Relaxed structures: Fm-3m KH(100) on Pm-3m BaSnO3(100)

5 cells of KH(100) on 5 of BaSnO3(100), with [03-1] along [012]; the film is strained by +3.7% and +3.7% in the plane and −0.7% along its normal. The learned potential PET-MAD placed the film on the substrate, for up to three pairs of terminations. DFT then relaxed up to 6 Å on each side of the interface, with the rest of the substrate held and the rest of the film rigid, and the same atoms of each slab alone.

The interface (25 Ba, 35 H, 35 K, 75 O and 25 Sn atoms), relaxed in r2SCAN+rVV10:
195
Lattice="4.1233 8.2465 0 -8.2465 4.1233 0 0 0 50.4" pbc="T T F"
O -2.065 2.06 6.568
O -6.188 6.183 6.568
O -2.065 6.183 6.568
O 2.059 6.183 6.568
O -2.065 10.307 6.568
Ba -8.245 4.122 6.692
Ba -4.122 4.122 6.692
Ba 0.001 4.122 6.692
Ba -4.122 8.245 6.692
Ba 0.001 8.245 6.692
Sn -2.063 2.059 8.607
O 0 2.06 8.628
O -6.184 4.122 8.629
O -2.061 4.122 8.629
Sn -6.186 6.183 8.607
O -4.123 6.183 8.628
Sn -2.063 6.183 8.607
O 0 6.183 8.628
Sn 2.061 6.183 8.607
O -6.184 8.245 8.629
O -2.061 8.245 8.629
O 2.062 8.245 8.629
O -4.123 10.307 8.628
Sn -2.063 10.306 8.607
O 0 10.307 8.628
O -2.063 2.062 10.678
Ba -4.126 4.12 10.707
Ba -0.003 4.12 10.707
O -6.186 6.185 10.678
O -2.063 6.185 10.678
O 2.061 6.185 10.678
Ba -4.126 8.244 10.707
Ba -0.002 8.244 10.707
Ba 4.121 8.244 10.707
O -2.063 10.309 10.678
O -4.123 2.062 12.741
Sn -2.062 2.062 12.741
O 0 2.062 12.741
O -6.185 4.123 12.741
O -2.062 4.123 12.741
O 2.062 4.123 12.741
Sn -6.185 6.185 12.741
O -4.123 6.185 12.741
Sn -2.062 6.185 12.741
O 0 6.185 12.741
Sn 2.062 6.185 12.741
O -2.062 8.247 12.741
O 2.062 8.246 12.741
O -4.123 10.308 12.741
Sn -2.062 10.308 12.741
Ba 0 0 14.803
O -2.062 2.062 14.803
Ba -4.123 4.123 14.803
Ba 0 4.123 14.803
O -6.185 6.185 14.803
O -2.062 6.185 14.803
O 2.062 6.185 14.803
Ba -4.123 8.246 14.803
Ba 0 8.246 14.803
O -2.062 10.308 14.803
O -4.123 2.062 16.864
Sn -2.062 2.062 16.864
O 0 2.062 16.864
O -6.185 4.123 16.864
O -2.062 4.123 16.864
O 2.062 4.123 16.864
Sn -6.185 6.185 16.864
O -4.123 6.185 16.864
Sn -2.062 6.185 16.864
O 0 6.185 16.864
Sn 2.062 6.185 16.864
O -2.062 8.247 16.864
O 2.062 8.246 16.864
O -4.123 10.308 16.864
Sn -2.062 10.308 16.864
Ba 0 0 18.926
O -2.062 2.062 18.926
Ba -4.123 4.123 18.926
Ba 0 4.123 18.926
O -6.185 6.185 18.926
O -2.062 6.185 18.926
O 2.062 6.185 18.926
Ba -4.123 8.246 18.926
Ba 0 8.246 18.926
O -2.062 10.308 18.926
O -4.123 2.062 20.985
Sn -2.061 2.062 20.984
O 0 2.06 20.985
O -6.184 4.123 20.984
O -2.061 4.124 20.981
O 2.061 4.122 20.983
Sn -6.185 6.185 20.982
O -4.124 6.185 20.983
Sn -2.062 6.185 20.983
O 0 6.186 20.987
Sn 2.062 6.184 20.984
O -2.062 8.246 20.986
O 2.062 8.247 20.988
O -4.123 10.308 20.983
Sn -2.062 10.308 20.983
O -2.061 2.073 23.044
Ba -4.122 4.121 23.036
Ba 0 4.125 23.041
O -6.183 6.185 23.042
O -2.068 6.18 23.043
O 2.068 6.177 23.044
Ba -4.123 8.249 23.039
Ba 0.002 8.246 23.04
Ba 4.12 8.245 23.04
O -2.063 10.31 23.043
O -4.13 2.069 25.094
Sn -2.065 2.056 25.099
O 0.001 2.061 25.105
O -6.181 4.127 25.106
O -2.064 4.12 25.107
O 2.061 4.122 25.106
Sn -6.188 6.19 25.089
O -4.122 6.186 25.108
Sn -2.052 6.184 25.096
O 0.001 6.181 25.08
Sn 2.061 6.191 25.101
O -2.066 8.243 25.097
O 2.065 8.251 25.07
O -4.119 10.305 25.098
Sn -2.064 10.303 25.096
K -8.188 4.113 26.844
K -4.129 4.166 26.804
K -4.148 8.211 26.835
K -0.016 4.096 26.853
K -0.012 8.275 26.856
H -2.087 2.022 26.991
H -6.192 6.203 27.006
H -2.008 6.179 26.997
H 2.054 6.234 26.966
H -2.073 10.284 27.005
H -1.095 3.134 29.943
H -6.968 3.889 29.914
K -0.804 5.956 29.879
H -3.643 6.323 29.936
K -6.447 6.723 29.874
K 2.529 8.398 29.913
H -0.27 8.797 29.903
K -3.129 9.34 29.915
K -3.964 3.392 30
H 2.225 5.475 29.993
K -1.126 3.05 32.69
H -4.012 3.463 32.69
K -6.898 3.875 32.69
K 2.173 5.524 32.69
H -0.713 5.937 32.69
K -3.6 6.349 32.69
H -6.486 6.761 32.69
H 2.585 8.411 32.69
K -0.301 8.823 32.69
H -3.187 9.235 32.69
H -1.126 3.05 35.481
K -4.012 3.463 35.481
H -6.898 3.875 35.481
H 2.173 5.524 35.481
K -0.713 5.937 35.481
H -3.6 6.349 35.481
K -6.486 6.761 35.481
K 2.585 8.411 35.481
H -0.301 8.823 35.481
K -3.187 9.235 35.481
K -1.126 3.05 38.273
H -4.012 3.463 38.273
K -6.898 3.875 38.273
K 2.173 5.524 38.273
H -0.713 5.937 38.273
K -3.6 6.349 38.273
H -6.486 6.761 38.273
H 2.585 8.411 38.273
K -0.301 8.823 38.273
H -3.187 9.235 38.273
H -1.13 3.05 41.074
K -4.001 3.471 41.063
H -6.903 3.874 41.074
H 2.169 5.524 41.074
K -0.702 5.945 41.063
H -3.604 6.348 41.074
K -6.475 6.77 41.063
K 2.596 8.419 41.063
H -0.305 8.822 41.074
K -3.176 9.244 41.063
H -4.017 3.458 43.799
H -0.718 5.932 43.799
H -6.491 6.756 43.799
H 2.58 8.405 43.799
H -3.192 9.23 43.799
K -1.126 3.049 43.853
K -6.899 3.874 43.853
K 2.172 5.523 43.853
K -3.6 6.348 43.853
K -0.301 8.822 43.853

The strained slab of Fm-3m KH(100) alone (35 H and 35 K atoms), relaxed in r2SCAN+rVV10:
70
Lattice="4.1233 8.2465 0 -8.2465 4.1233 0 0 0 30.24" pbc="T T F"
K -1.13 3.054 6.753
H -4.024 3.458 6.79
K -6.901 3.876 6.755
K 2.169 5.529 6.758
H -0.727 5.936 6.791
K -3.603 6.355 6.754
H -6.502 6.755 6.791
H 2.574 8.411 6.793
K -0.306 8.824 6.762
H -3.203 9.231 6.79
H -1.138 3.054 9.536
K -4.019 3.466 9.548
H -6.908 3.878 9.536
H 2.161 5.527 9.533
K -0.719 5.926 9.548
H -3.615 6.349 9.534
K -6.494 6.756 9.548
K 2.578 8.418 9.548
H -0.314 8.822 9.537
K -3.197 9.233 9.548
K -1.125 3.051 12.324
H -4.011 3.463 12.324
K -6.897 3.875 12.324
K 2.174 5.525 12.324
H -0.713 5.937 12.324
K -3.599 6.349 12.324
H -6.485 6.761 12.324
H 2.586 8.411 12.324
K -0.3 8.823 12.324
H -3.187 9.236 12.324
H -1.125 3.051 15.115
K -4.011 3.463 15.115
H -6.897 3.875 15.115
H 2.174 5.525 15.115
K -0.713 5.937 15.115
H -3.599 6.349 15.115
K -6.485 6.761 15.115
K 2.586 8.411 15.115
H -0.3 8.823 15.115
K -3.187 9.236 15.115
K -1.125 3.051 17.907
H -4.011 3.463 17.907
K -6.897 3.875 17.907
K 2.174 5.525 17.907
H -0.713 5.937 17.907
K -3.599 6.349 17.907
H -6.485 6.761 17.907
H 2.586 8.411 17.907
K -0.3 8.823 17.907
H -3.187 9.236 17.907
H -1.129 3.05 20.709
K -4 3.472 20.697
H -6.902 3.874 20.709
H 2.169 5.524 20.709
K -0.701 5.946 20.697
H -3.603 6.348 20.709
K -6.474 6.77 20.697
K 2.597 8.419 20.697
H -0.305 8.822 20.709
K -3.175 9.244 20.697
H -4.016 3.458 23.433
H -0.718 5.932 23.433
H -6.49 6.756 23.433
H 2.581 8.406 23.433
H -3.192 9.23 23.433
K -1.125 3.05 23.487
K -6.898 3.874 23.487
K 2.173 5.524 23.487
K -3.599 6.348 23.487
K -0.301 8.822 23.487

The interface (25 Ba, 35 H, 35 K, 75 O and 25 Sn atoms), relaxed in r2SCAN+rVV10:
195
Lattice="4.1233 8.2465 0 -8.2465 4.1233 0 0 0 51.2" pbc="T T F"
Sn -2.063 2.06 6.646
O -0.001 2.059 6.627
O -6.182 4.122 6.627
O -2.059 4.122 6.627
Sn -6.187 6.184 6.646
O -4.124 6.182 6.627
Sn -2.063 6.184 6.646
O -0.001 6.182 6.627
Sn 2.06 6.184 6.646
O -6.182 8.245 6.627
O -2.059 8.245 6.627
O 2.064 8.245 6.627
O -4.124 10.306 6.627
Sn -2.063 10.307 6.646
O -0.001 10.306 6.627
Ba -4.125 4.12 8.618
Ba -0.002 4.12 8.618
Ba -4.125 8.243 8.618
Ba -0.002 8.243 8.618
Ba 4.122 8.243 8.618
O -2.062 2.061 8.672
O -6.185 6.184 8.672
O -2.062 6.184 8.672
O 2.062 6.184 8.672
O -2.062 10.307 8.672
O -4.123 2.061 10.728
Sn -2.061 2.06 10.734
O 0.001 2.061 10.728
O -6.183 4.122 10.729
O -2.059 4.122 10.729
Sn -6.184 6.183 10.734
O -4.123 6.184 10.728
Sn -2.061 6.183 10.734
O 0.001 6.184 10.728
Sn 2.062 6.183 10.734
O -6.183 8.245 10.729
O -2.059 8.245 10.729
O 2.064 8.245 10.729
O -4.122 10.308 10.728
Sn -2.061 10.306 10.734
Ba 0 0 12.788
O -2.062 2.062 12.788
Ba -4.123 4.123 12.788
Ba 0 4.123 12.788
O -6.185 6.185 12.788
O -2.062 6.185 12.788
O 2.062 6.185 12.788
Ba -4.123 8.246 12.788
Ba 0 8.246 12.788
O -2.062 10.308 12.788
O -4.123 2.062 14.85
Sn -2.062 2.062 14.85
O 0 2.062 14.85
O -6.185 4.123 14.85
O -2.062 4.123 14.85
O 2.062 4.123 14.85
Sn -6.185 6.185 14.85
O -4.123 6.185 14.85
Sn -2.062 6.185 14.85
O 0 6.185 14.85
Sn 2.062 6.185 14.85
O -2.062 8.247 14.85
O 2.062 8.246 14.85
O -4.123 10.308 14.85
Sn -2.062 10.308 14.85
Ba 0 0 16.912
O -2.062 2.062 16.912
Ba -4.123 4.123 16.912
Ba 0 4.123 16.912
O -6.185 6.185 16.912
O -2.062 6.185 16.912
O 2.062 6.185 16.912
Ba -4.123 8.246 16.912
Ba 0 8.246 16.912
O -2.062 10.308 16.912
O -4.123 2.062 18.973
Sn -2.062 2.062 18.973
O 0 2.062 18.973
O -6.185 4.123 18.973
O -2.062 4.123 18.973
O 2.062 4.123 18.973
Sn -6.185 6.185 18.973
O -4.123 6.185 18.973
Sn -2.062 6.185 18.973
O 0 6.185 18.973
Sn 2.062 6.185 18.973
O -2.062 8.247 18.973
O 2.062 8.246 18.973
O -4.123 10.308 18.973
Sn -2.062 10.308 18.973
O -2.061 2.067 21.032
Ba -4.122 4.121 21.013
Ba -0.002 4.126 21.013
O -6.185 6.185 21.032
O -2.063 6.18 21.033
O 2.067 6.184 21.032
Ba -4.121 8.248 21.013
Ba 0 8.247 21.008
Ba 4.121 8.245 21.013
O -2.067 10.309 21.033
O -4.126 2.063 23.066
Sn -2.065 2.063 23.109
O -0.003 2.068 23.078
O -6.191 4.121 23.078
O -2.062 4.124 23.088
Sn -6.186 6.186 23.099
O -4.121 6.18 23.078
Sn -2.059 6.184 23.109
O 0.002 6.184 23.067
Sn 2.063 6.188 23.109
O -6.18 8.25 23.079
O -2.063 8.245 23.067
O 2.063 8.249 23.067
O -4.124 10.309 23.089
Sn -2.063 10.306 23.109
Ba -8.228 4.134 25.013
Ba -4.134 4.144 25.013
Ba 0.009 4.105 25.014
Ba -4.143 8.238 25.014
Ba -0.001 8.247 24.972
O -6.186 6.186 25.14
O -2.079 2.051 25.161
O -2.046 6.196 25.161
O 2.05 6.202 25.161
O -2.051 10.293 25.161
K -2.3 2.129 27.768
H -0.098 3.883 27.803
H -8.007 4.032 27.801
H -4.037 4.369 27.798
K -1.837 6.123 27.77
K -6.191 6.187 27.772
K 2.124 6.422 27.768
H -0.005 8.25 27.774
H -4.369 8.339 27.801
K -2.126 10.082 27.769
H -3.479 2.759 30.663
K -0.684 2.75 30.654
K -6.877 3.46 30.654
K -3.467 5.528 30.654
H -0.676 5.508 30.663
H -6.201 6.193 30.689
H 2.732 7.591 30.661
K -0.013 8.254 30.693
K -5.53 8.923 30.655
H -2.766 8.911 30.667
H -0.843 2.483 33.429
K -3.729 2.895 33.429
H -6.615 3.308 33.429
H 2.456 4.957 33.429
K -0.431 5.369 33.429
H -3.317 5.782 33.429
K -6.203 6.194 33.429
K 2.868 7.843 33.429
H -0.018 8.256 33.429
K -2.905 8.668 33.429
K -0.843 2.483 36.22
H -3.729 2.895 36.22
K -6.615 3.308 36.22
K 2.456 4.957 36.22
H -0.431 5.369 36.22
K -3.317 5.782 36.22
H -6.203 6.194 36.22
H 2.868 7.843 36.22
K -0.018 8.256 36.22
H -2.905 8.668 36.22
H -0.843 2.483 39.012
K -3.729 2.895 39.012
H -6.615 3.308 39.012
H 2.456 4.957 39.012
K -0.431 5.369 39.012
H -3.317 5.782 39.012
K -6.203 6.194 39.012
K 2.868 7.843 39.012
H -0.018 8.256 39.012
K -2.905 8.668 39.012
K -0.832 2.492 41.802
H -3.734 2.895 41.814
K -6.604 3.316 41.802
K 2.467 4.966 41.802
H -0.435 5.369 41.814
K -3.306 5.79 41.802
H -6.207 6.193 41.814
H 2.864 7.843 41.814
K -0.007 8.264 41.802
H -2.909 8.667 41.814
H -0.848 2.478 44.538
H 2.451 4.952 44.538
H -3.322 5.777 44.538
H -0.023 8.251 44.538
H -2.497 11.549 44.538
K -3.73 2.894 44.592
K -0.431 5.368 44.592
K -6.204 6.193 44.592
K 2.868 7.842 44.592
K -2.905 8.667 44.592
